Relaxed crystal structures

CsSnIO6 (P312), relaxed in r2SCANh:
{"group": "P312", "cell": {"a": 5.292, "c": 6.792}, "sites": [["Cs", "1a", 0, 0, 0], ["Sn", "1d", "1/3", "2/3", 0.5], ["I", "1f", "2/3", "1/3", 0.5], ["O", "6l", 0.396, 0.0258, 0.6601]]}

Cs7CuSn8I8O48 (P3), relaxed in r2SCANh:
{"group": "P3", "cell": {"a": 10.586, "c": 13.619}, "sites": [["Cu", "1a", 0, 0, 0.1517], ["Cs", "3d", 0.4989, 0.0006, -0.0054], ["Cs", "1a", 0, 0, 0.5061], ["Cs", "3d", 0.5002, -0.0009, 0.5054], ["Sn", "1c", "2/3", "1/3", 0.2489], ["Sn", "3d", 0.1686, 0.3357, 0.2514], ["Sn", "1c", "2/3", "1/3", 0.7473], ["Sn", "3d", 0.1664, 0.332, 0.7511], ["I", "1b", "1/3", "2/3", 0.2517], ["I", "3d", 0.3346, 0.1645, 0.2512], ["I", "1b", "1/3", "2/3", 0.75], ["I", "3d", 0.3331, 0.1656, 0.7491], ["O", "3d", 0.1905, 0.1783, 0.1715], ["O", "3d", 0.6996, 0.1849, 0.1699], ["O", "3d", 0.1965, 0.6827, 0.172], ["O", "3d", 0.6954, 0.6846, 0.1718], ["O", "3d", 0.1972, 0.0117, 0.3307], ["O", "3d", 0.6981, 0.0144, 0.3284], ["O", "3d", 0.1984, 0.5131, 0.3317], ["O", "3d", 0.6956, 0.5115, 0.3299], ["O", "3d", 0.1978, 0.1849, 0.6695], ["O", "3d", 0.7008, 0.1872, 0.6674], ["O", "3d", 0.1985, 0.6859, 0.6703], ["O", "3d", 0.6978, 0.6866, 0.6688], ["O", "3d", 0.1994, 0.0141, 0.8295], ["O", "3d", 0.695, 0.0146, 0.8273], ["O", "3d", 0.1985, 0.5129, 0.8301], ["O", "3d", 0.6963, 0.5115, 0.8277]]}

Cs8PdSn7I8O48 (P312), relaxed in r2SCANh:
{"group": "P312", "cell": {"a": 10.547, "c": 13.581}, "sites": [["Cs", "2g", 0, 0, 0.2495], ["Cs", "6l", 0.4999, 0.0007, 0.2497], ["Pd", "1e", "2/3", "1/3", 0], ["Sn", "3j", 0.1665, 0.8335, 0], ["Sn", "1f", "2/3", "1/3", 0.5], ["Sn", "3k", 0.1667, 0.8333, 0.5], ["I", "1c", "1/3", "2/3", 0], ["I", "3j", 0.8308, 0.1692, 0], ["I", "1d", "1/3", "2/3", 0.5], ["I", "3k", 0.8334, 0.1666, 0.5], ["O", "6l", 0.2039, 0.0148, 0.0809], ["O", "6l", 0.6999, 0.0143, 0.082], ["O", "6l", 0.1976, 0.5126, 0.0801], ["O", "6l", 0.686, 0.5048, 0.0754], ["O", "6l", 0.1973, 0.0128, 0.5801], ["O", "6l", 0.6974, 0.0128, 0.5801], ["O", "6l", 0.1973, 0.5129, 0.5801], ["O", "6l", 0.6974, 0.5129, 0.5801]]}

Cs8MnSn8I7O48 (P312), relaxed in r2SCANh:
{"group": "P312", "cell": {"a": 10.639, "c": 13.406}, "sites": [["Cs", "2g", 0, 0, 0.2509], ["Cs", "6l", 0.4941, -0.0074, 0.2468], ["Sn", "1e", "2/3", "1/3", 0], ["Sn", "3j", 0.1629, 0.8371, 0], ["Sn", "1f", "2/3", "1/3", 0.5], ["Sn", "3k", 0.1665, 0.8335, 0.5], ["Mn", "1c", "1/3", "2/3", 0], ["I", "3j", 0.8325, 0.1675, 0], ["I", "1d", "1/3", "2/3", 0.5], ["I", "3k", 0.8331, 0.1669, 0.5], ["O", "6l", 0.1985, 0.0148, 0.0813], ["O", "6l", 0.7006, 0.0154, 0.0814], ["O", "6l", 0.205, 0.5077, 0.0756], ["O", "6l", 0.6966, 0.5122, 0.0805], ["O", "6l", 0.1988, 0.0131, 0.5808], ["O", "6l", 0.6987, 0.013, 0.5811], ["O", "6l", 0.199, 0.513, 0.5811], ["O", "6l", 0.698, 0.5129, 0.5809]]}

Cs7AgSn8I8O48 (P3), relaxed in r2SCANh:
{"group": "P3", "cell": {"a": 10.585, "c": 13.514}, "sites": [["Ag", "1a", 0, 0, 0.0795], ["Cs", "3d", 0.5, 0.0004, -0.0034], ["Cs", "1a", 0, 0, 0.5038], ["Cs", "3d", 0.5004, -0.0006, 0.5037], ["Sn", "1c", "2/3", "1/3", 0.2491], ["Sn", "3d", 0.1674, 0.3346, 0.249], ["Sn", "1c", "2/3", "1/3", 0.7492], ["Sn", "3d", 0.1663, 0.3323, 0.7524], ["I", "1b", "1/3", "2/3", 0.25], ["I", "3d", 0.3339, 0.1657, 0.2486], ["I", "1b", "1/3", "2/3", 0.7509], ["I", "3d", 0.333, 0.1659, 0.751], ["O", "3d", 0.1971, 0.1849, 0.1671], ["O", "3d", 0.6986, 0.1854, 0.1684], ["O", "3d", 0.1973, 0.6838, 0.1696], ["O", "3d", 0.6975, 0.6854, 0.1682], ["O", "3d", 0.1962, 0.0125, 0.3281], ["O", "3d", 0.6985, 0.0136, 0.3278], ["O", "3d", 0.1979, 0.5127, 0.3303], ["O", "3d", 0.6969, 0.5131, 0.3291], ["O", "3d", 0.1975, 0.1846, 0.6708], ["O", "3d", 0.7001, 0.1864, 0.669], ["O", "3d", 0.1983, 0.6859, 0.6708], ["O", "3d", 0.6979, 0.6862, 0.6703], ["O", "3d", 0.1989, 0.0138, 0.8322], ["O", "3d", 0.6956, 0.0139, 0.83], ["O", "3d", 0.1984, 0.513, 0.8317], ["O", "3d", 0.6971, 0.5118, 0.8303]]}

Cs7AuSn8I8O48 (C2), relaxed in r2SCAN:
{"group": "C2", "cell": {"a": 10.608, "b": 18.463, "c": 13.43, "beta": 87.8}, "sites": [["Au", "2a", 0, 0.0992, 0], ["Cs", "2a", 0, 0.4981, 0], ["Cs", "4c", 0.2585, 0.2572, 0.0006], ["Cs", "2b", 0, 0.0013, 0.5], ["Cs", "2b", 0, 0.5035, 0.5], ["Cs", "4c", 0.249, 0.2475, 0.5016], ["Sn", "4c", 0.7601, 0.0816, 0.2363], ["Sn", "4c", 0.0098, 0.3354, 0.2517], ["Sn", "4c", 0.2612, 0.0824, 0.2479], ["Sn", "4c", 0.5096, 0.3332, 0.25], ["I", "4c", 0.0145, 0.1693, 0.2418], ["I", "4c", 0.262, 0.4167, 0.2477], ["I", "4c", 0.5107, 0.1664, 0.2479], ["I", "4c", 0.7586, 0.4172, 0.2526], ["O", "4c", 0.9342, 0.1015, 0.1487], ["O", "4c", 0.1771, 0.3479, 0.1703], ["O", "4c", 0.428, 0.0988, 0.1668], ["O", "4c", 0.6799, 0.3477, 0.1729], ["O", "4c", 0.9089, 0.9057, 0.1665], ["O", "4c", 0.1667, 0.1609, 0.1665], ["O", "4c", 0.4082, 0.9086, 0.1716], ["O", "4c", 0.6573, 0.1574, 0.162], ["O", "4c", 0.2046, 0.9928, 0.1696], ["O", "4c", 0.4551, 0.2436, 0.1677], ["O", "4c", 0.7033, 0.9912, 0.1627], ["O", "4c", 0.9604, 0.2468, 0.1629], ["O", "4c", 0.0888, 0.099, 0.3235], ["O", "4c", 0.343, 0.3504, 0.3328], ["O", "4c", 0.5969, 0.0986, 0.3257], ["O", "4c", 0.8433, 0.3502, 0.3348], ["O", "4c", 0.1099, 0.907, 0.334], ["O", "4c", 0.3627, 0.1559, 0.3308], ["O", "4c", 0.6138, 0.9095, 0.3314], ["O", "4c", 0.8614, 0.1555, 0.3147], ["O", "4c", 0.8193, 0.9962, 0.3232], ["O", "4c", 0.0612, 0.2432, 0.3302], ["O", "4c", 0.3122, 0.9946, 0.3343], ["O", "4c", 0.5655, 0.2427, 0.3302]]}

Cs8Sn7MoI8O48 (C2), relaxed in r2SCAN:
{"group": "C2", "cell": {"a": 10.618, "b": 18.668, "c": 13.517, "beta": 89.64}, "sites": [["Mo", "2a", 0, 0.3381, 0], ["Sn", "2a", 0, 0.8323, 0], ["Sn", "4c", 0.255, 0.0818, -0.0048], ["I", "2a", 0, 0.1581, 0], ["I", "2a", 0, 0.6678, 0], ["I", "4c", 0.2543, 0.419, -0.0021], ["Sn", "2b", 0, 0.3324, 0.5], ["Sn", "2b", 0, 0.8323, 0.5], ["Sn", "4c", 0.2502, 0.0824, 0.5001], ["I", "2b", 0, 0.1667, 0.5], ["I", "2b", 0, 0.6667, 0.5], ["I", "4c", 0.2501, 0.4166, 0.4999], ["Cs", "4c", -0.0008, 0.0012, 0.2512], ["Cs", "4c", 0.2477, 0.2502, 0.2497], ["Cs", "4c", 0.4983, -0.0018, 0.2508], ["Cs", "4c", 0.7559, 0.249, 0.2477], ["O", "4c", 0.0937, 0.0985, 0.0832], ["O", "4c", 0.3333, 0.3492, 0.0787], ["O", "4c", 0.5793, 0.0993, 0.0824], ["O", "4c", 0.8373, 0.3527, 0.0791], ["O", "4c", 0.1013, 0.9064, 0.0828], ["O", "4c", 0.3509, 0.1593, 0.0762], ["O", "4c", 0.6041, 0.9151, 0.0718], ["O", "4c", 0.8545, 0.1438, 0.0907], ["O", "4c", 0.8126, 0.9923, 0.0804], ["O", "4c", 0.0303, 0.2773, 0.0946], ["O", "4c", 0.3009, 0.9954, 0.0837], ["O", "4c", 0.5553, 0.2438, 0.0824], ["O", "4c", 0.086, 0.0997, 0.5811], ["O", "4c", 0.3357, 0.3494, 0.5811], ["O", "4c", 0.5858, 0.0995, 0.5811], ["O", "4c", 0.8359, 0.3495, 0.5814], ["O", "4c", 0.1043, 0.9065, 0.581], ["O", "4c", 0.3544, 0.1567, 0.581], ["O", "4c", 0.6044, 0.9065, 0.5807], ["O", "4c", 0.8544, 0.1565, 0.581], ["O", "4c", 0.8072, 0.9932, 0.5808], ["O", "4c", 0.0571, 0.2432, 0.581], ["O", "4c", 0.3072, 0.9931, 0.5811], ["O", "4c", 0.5579, 0.2431, 0.5808]]}

Cs8USn7I8O48 (C2), relaxed in r2SCAN:
{"group": "C2", "cell": {"a": 10.722, "b": 18.7, "c": 13.536, "beta": 89.76}, "sites": [["U", "2a", 0, 0.3398, 0], ["Sn", "2a", 0, 0.8299, 0], ["Sn", "4c", 0.2546, 0.0816, -0.0055], ["I", "2a", 0, 0.1544, 0], ["I", "2a", 0, 0.6657, 0], ["I", "4c", 0.2642, 0.4197, -0.0051], ["Sn", "2b", 0, 0.3329, 0.5], ["Sn", "2b", 0, 0.8329, 0.5], ["Sn", "4c", 0.25, 0.0829, 0.5], ["I", "2b", 0, 0.1668, 0.5], ["I", "2b", 0, 0.6667, 0.5], ["I", "4c", 0.2501, 0.4165, 0.4999], ["Cs", "4c", -0.0018, 0.002, 0.2523], ["Cs", "4c", 0.2524, 0.2499, 0.2501], ["Cs", "4c", 0.4963, 0.0002, 0.2531], ["Cs", "4c", 0.7555, 0.2467, 0.249], ["O", "4c", 0.0942, 0.0947, 0.0822], ["O", "4c", 0.3359, 0.3487, 0.0768], ["O", "4c", 0.5796, 0.0974, 0.0821], ["O", "4c", 0.8193, 0.3543, 0.0856], ["O", "4c", 0.0913, 0.9083, 0.0823], ["O", "4c", 0.3526, 0.1575, 0.0763], ["O", "4c", 0.6149, 0.9176, 0.0742], ["O", "4c", 0.8542, 0.1422, 0.0918], ["O", "4c", 0.8196, 0.9926, 0.0782], ["O", "4c", 0.0485, 0.2707, 0.095], ["O", "4c", 0.2984, 0.9953, 0.0837], ["O", "4c", 0.5551, 0.2417, 0.0823], ["O", "4c", 0.0866, 0.1001, 0.5808], ["O", "4c", 0.3361, 0.3497, 0.5808], ["O", "4c", 0.5865, 0.0999, 0.5809], ["O", "4c", 0.8365, 0.3499, 0.5811], ["O", "4c", 0.1055, 0.9064, 0.5808], ["O", "4c", 0.3557, 0.1563, 0.5809], ["O", "4c", 0.6054, 0.9065, 0.5806], ["O", "4c", 0.8556, 0.1564, 0.581], ["O", "4c", 0.8063, 0.9933, 0.5808], ["O", "4c", 0.0567, 0.2434, 0.5807], ["O", "4c", 0.3065, 0.9933, 0.5809], ["O", "4c", 0.5568, 0.2433, 0.5807]]}

Cs8Sn7TeI8O48 (C2), relaxed in r2SCAN:
{"group": "C2", "cell": {"a": 10.584, "b": 18.679, "c": 13.571, "beta": 89.46}, "sites": [["Te", "2a", 0, 0.3354, 0], ["Sn", "2a", 0, 0.8327, 0], ["Sn", "4c", 0.2556, 0.082, -0.007], ["I", "2a", 0, 0.1575, 0], ["I", "2a", 0, 0.6685, 0], ["I", "4c", 0.2515, 0.4187, -0.0006], ["Sn", "2b", 0, 0.3322, 0.5], ["Sn", "2b", 0, 0.8321, 0.5], ["Sn", "4c", 0.2502, 0.0822, 0.5], ["I", "2b", 0, 0.1667, 0.5], ["I", "2b", 0, 0.6669, 0.5], ["I", "4c", 0.2501, 0.4166, 0.5001], ["Cs", "4c", -0.0012, 0.0023, 0.2515], ["Cs", "4c", 0.2471, 0.2492, 0.2492], ["Cs", "4c", 0.4981, -0.0005, 0.2529], ["Cs", "4c", 0.7583, 0.2471, 0.2486], ["O", "4c", 0.0951, 0.0953, 0.0806], ["O", "4c", 0.331, 0.3493, 0.0789], ["O", "4c", 0.5774, 0.1, 0.0831], ["O", "4c", 0.8394, 0.3515, 0.0797], ["O", "4c", 0.1032, 0.9071, 0.081], ["O", "4c", 0.3497, 0.1598, 0.0745], ["O", "4c", 0.5939, 0.9139, 0.0719], ["O", "4c", 0.8545, 0.1419, 0.0937], ["O", "4c", 0.8032, 0.9908, 0.0849], ["O", "4c", 0.0521, 0.2725, 0.095], ["O", "4c", 0.3045, 0.9945, 0.0807], ["O", "4c", 0.5544, 0.2448, 0.0824], ["O", "4c", 0.0857, 0.0996, 0.5808], ["O", "4c", 0.3352, 0.3494, 0.581], ["O", "4c", 0.5853, 0.0995, 0.5809], ["O", "4c", 0.8354, 0.3495, 0.5809], ["O", "4c", 0.1036, 0.9067, 0.5804], ["O", "4c", 0.3538, 0.1566, 0.5806], ["O", "4c", 0.6037, 0.9066, 0.5805], ["O", "4c", 0.854, 0.1564, 0.5807], ["O", "4c", 0.8069, 0.9931, 0.5809], ["O", "4c", 0.0573, 0.243, 0.5805], ["O", "4c", 0.3072, 0.993, 0.5806], ["O", "4c", 0.5578, 0.2431, 0.5805]]}

Cs8Sn7TeI8O48 (P3), relaxed in r2SCAN:
{"group": "P3", "cell": {"a": 10.665, "c": 13.543}, "sites": [["Cs", "1a", 0, 0, 0], ["Cs", "3d", 0.5118, 0.0125, 0.0023], ["Cs", "1a", 0, 0, 0.4988], ["Cs", "3d", 0.5011, -0.013, 0.5017], ["Te", "1c", "2/3", "1/3", 0.2713], ["Sn", "3d", 0.1803, 0.3346, 0.2445], ["Sn", "1c", "2/3", "1/3", 0.7491], ["Sn", "3d", 0.1653, 0.3333, 0.7519], ["I", "1b", "1/3", "2/3", 0.251], ["I", "3d", 0.3249, 0.1486, 0.2491], ["I", "1b", "1/3", "2/3", 0.7543], ["I", "3d", 0.3333, 0.1678, 0.7501], ["O", "3d", 0.218, 0.1949, 0.1586], ["O", "3d", 0.7086, 0.2083, 0.1804], ["O", "3d", 0.191, 0.672, 0.1696], ["O", "3d", 0.6951, 0.6961, 0.163], ["O", "3d", 0.1691, -0.0027, 0.3173], ["O", "3d", 0.7103, 0.0253, 0.3292], ["O", "3d", 0.2066, 0.5077, 0.3314], ["O", "3d", 0.6841, 0.5454, 0.3333], ["O", "3d", 0.1983, 0.1868, 0.6696], ["O", "3d", 0.6971, 0.1843, 0.6691], ["O", "3d", 0.1999, 0.6869, 0.6723], ["O", "3d", 0.6985, 0.685, 0.6698], ["O", "3d", 0.1985, 0.0141, 0.8313], ["O", "3d", 0.698, 0.012, 0.8315], ["O", "3d", 0.1969, 0.5125, 0.8341], ["O", "3d", 0.6997, 0.5125, 0.831]]}

Cs8PbSn7I8O48 (P312), relaxed in r2SCANh:
{"group": "P312", "cell": {"a": 10.621, "c": 13.556}, "sites": [["Cs", "2g", 0, 0, 0.2505], ["Cs", "6l", 0.5008, -0.0011, 0.2503], ["Pb", "1e", "2/3", "1/3", 0], ["Sn", "3j", 0.1671, 0.8329, 0], ["Sn", "1f", "2/3", "1/3", 0.5], ["Sn", "3k", 0.1666, 0.8334, 0.5], ["I", "1c", "1/3", "2/3", 0], ["I", "3j", 0.8362, 0.1638, 0], ["I", "1d", "1/3", "2/3", 0.5], ["I", "3k", 0.8333, 0.1667, 0.5], ["O", "6l", 0.1932, 0.0105, 0.0797], ["O", "6l", 0.6993, 0.0118, 0.0803], ["O", "6l", 0.1982, 0.5134, 0.0801], ["O", "6l", 0.7011, 0.5222, 0.0819], ["O", "6l", 0.1985, 0.013, 0.5801], ["O", "6l", 0.6984, 0.013, 0.5801], ["O", "6l", 0.1985, 0.513, 0.5801], ["O", "6l", 0.6984, 0.5129, 0.5801]]}

Cs8PtSn7I8O48 (P312), relaxed in r2SCANh:
{"group": "P312", "cell": {"a": 10.556, "c": 13.574}, "sites": [["Cs", "2g", 0, 0, 0.2493], ["Cs", "6l", 0.4998, 0.0003, 0.2498], ["Pt", "1e", "2/3", "1/3", 0], ["Sn", "3j", 0.1666, 0.8334, 0], ["Sn", "1f", "2/3", "1/3", 0.5], ["Sn", "3k", 0.1667, 0.8333, 0.5], ["I", "1c", "1/3", "2/3", 0], ["I", "3j", 0.8316, 0.1684, 0], ["I", "1d", "1/3", "2/3", 0.5], ["I", "3k", 0.8334, 0.1666, 0.5], ["O", "6l", 0.2031, 0.0141, 0.0808], ["O", "6l", 0.701, 0.014, 0.0826], ["O", "6l", 0.1977, 0.5127, 0.0801], ["O", "6l", 0.6841, 0.5052, 0.0744], ["O", "6l", 0.1974, 0.0129, 0.5801], ["O", "6l", 0.6975, 0.0129, 0.5801], ["O", "6l", 0.1975, 0.5129, 0.5801], ["O", "6l", 0.6976, 0.5129, 0.5801]]}

Cs8Sn7PoI8O48 (P3), relaxed in r2SCANh:
{"group": "P3", "cell": {"a": 10.65, "c": 13.522}, "sites": [["Cs", "1a", 0, 0, 0], ["Cs", "3d", 0.5091, 0.0109, 0.0033], ["Cs", "1a", 0, 0, 0.5004], ["Cs", "3d", 0.4993, -0.014, 0.5031], ["Po", "1c", "2/3", "1/3", 0.2733], ["Sn", "3d", 0.1782, 0.3349, 0.2471], ["Sn", "1c", "2/3", "1/3", 0.7499], ["Sn", "3d", 0.1654, 0.3332, 0.7527], ["I", "1b", "1/3", "2/3", 0.2521], ["I", "3d", 0.3223, 0.1501, 0.2495], ["I", "1b", "1/3", "2/3", 0.7548], ["I", "3d", 0.3334, 0.1677, 0.7508], ["O", "3d", 0.2074, 0.1888, 0.163], ["O", "3d", 0.7135, 0.2012, 0.1768], ["O", "3d", 0.1923, 0.6739, 0.1716], ["O", "3d", 0.6956, 0.6958, 0.1665], ["O", "3d", 0.1728, -0.0009, 0.3211], ["O", "3d", 0.7081, 0.0227, 0.3294], ["O", "3d", 0.2054, 0.5093, 0.3321], ["O", "3d", 0.6911, 0.5447, 0.3356], ["O", "3d", 0.1988, 0.1869, 0.671], ["O", "3d", 0.6978, 0.1847, 0.6703], ["O", "3d", 0.2004, 0.6872, 0.6735], ["O", "3d", 0.6989, 0.6854, 0.6711], ["O", "3d", 0.1992, 0.0143, 0.8316], ["O", "3d", 0.6984, 0.0125, 0.8317], ["O", "3d", 0.1976, 0.5128, 0.8341], ["O", "3d", 0.6998, 0.5127, 0.831]]}

Cs8Sn7PoI8O48 (P312), relaxed in r2SCANh:
{"group": "P312", "cell": {"a": 10.666, "c": 13.528}, "sites": [["Cs", "2g", 0, 0, 0.2488], ["Cs", "6l", 0.4989, 0.0018, 0.7503], ["Sn", "1c", "1/3", "2/3", 0], ["Sn", "3j", 0.8334, 0.1666, 0], ["Sn", "3k", 0.8324, 0.1676, 0.5], ["Po", "1d", "1/3", "2/3", 0.5], ["I", "1e", "2/3", "1/3", 0], ["I", "1f", "2/3", "1/3", 0.5], ["I", "3j", 0.1667, 0.8333, 0], ["I", "3k", 0.1605, 0.8395, 0.5], ["O", "6l", 0.0079, 0.1882, 0.4205], ["O", "6l", 0.0104, 0.3095, 0.5804], ["O", "6l", 0.0131, 0.1992, 0.9198], ["O", "6l", 0.0131, 0.3142, 0.0803], ["O", "6l", 0.1753, 0.4697, 0.4179], ["O", "6l", 0.186, 0.4871, 0.9197], ["O", "6l", 0.513, 0.1992, 0.9197], ["O", "6l", 0.5139, 0.1985, 0.4198]]}

Cs8Sn7PoI8O48 (C2), relaxed in r2SCANh:
{"group": "C2", "cell": {"a": 10.591, "b": 18.631, "c": 13.56, "beta": 89.36}, "sites": [["Po", "2a", 0, 0.3349, 0], ["Sn", "2a", 0, 0.8319, 0], ["Sn", "4c", 0.2556, 0.0821, -0.0057], ["I", "2a", 0, 0.1562, 0], ["I", "2a", 0, 0.6679, 0], ["I", "4c", 0.2567, 0.4197, -0.0027], ["Sn", "2b", 0, 0.3324, 0.5], ["Sn", "2b", 0, 0.8323, 0.5], ["Sn", "4c", 0.2501, 0.0824, 0.4998], ["I", "2b", 0, 0.1667, 0.5], ["I", "2b", 0, 0.6668, 0.5], ["I", "4c", 0.2501, 0.4165, 0.5001], ["Cs", "4c", -0.0015, 0.0022, 0.2521], ["Cs", "4c", 0.2518, 0.2499, 0.2507], ["Cs", "4c", 0.4977, -0.0007, 0.253], ["Cs", "4c", 0.7591, 0.2466, 0.2492], ["O", "4c", 0.0936, 0.0956, 0.0809], ["O", "4c", 0.3326, 0.3498, 0.0773], ["O", "4c", 0.5779, 0.0994, 0.0818], ["O", "4c", 0.8293, 0.3528, 0.082], ["O", "4c", 0.098, 0.908, 0.0811], ["O", "4c", 0.3508, 0.1594, 0.0749], ["O", "4c", 0.6023, 0.9171, 0.0716], ["O", "4c", 0.8541, 0.1422, 0.0915], ["O", "4c", 0.8092, 0.992, 0.0815], ["O", "4c", 0.0498, 0.2707, 0.1045], ["O", "4c", 0.3003, 0.9951, 0.0823], ["O", "4c", 0.5546, 0.2439, 0.0816], ["O", "4c", 0.0855, 0.0998, 0.5801], ["O", "4c", 0.3351, 0.3495, 0.5803], ["O", "4c", 0.5852, 0.0997, 0.5803], ["O", "4c", 0.8353, 0.3498, 0.5802], ["O", "4c", 0.1041, 0.9066, 0.5798], ["O", "4c", 0.3542, 0.1565, 0.5799], ["O", "4c", 0.6041, 0.9065, 0.5799], ["O", "4c", 0.8544, 0.1564, 0.5802], ["O", "4c", 0.8064, 0.993, 0.5803], ["O", "4c", 0.0568, 0.243, 0.5798], ["O", "4c", 0.3066, 0.993, 0.5799], ["O", "4c", 0.5569, 0.243, 0.5799]]}
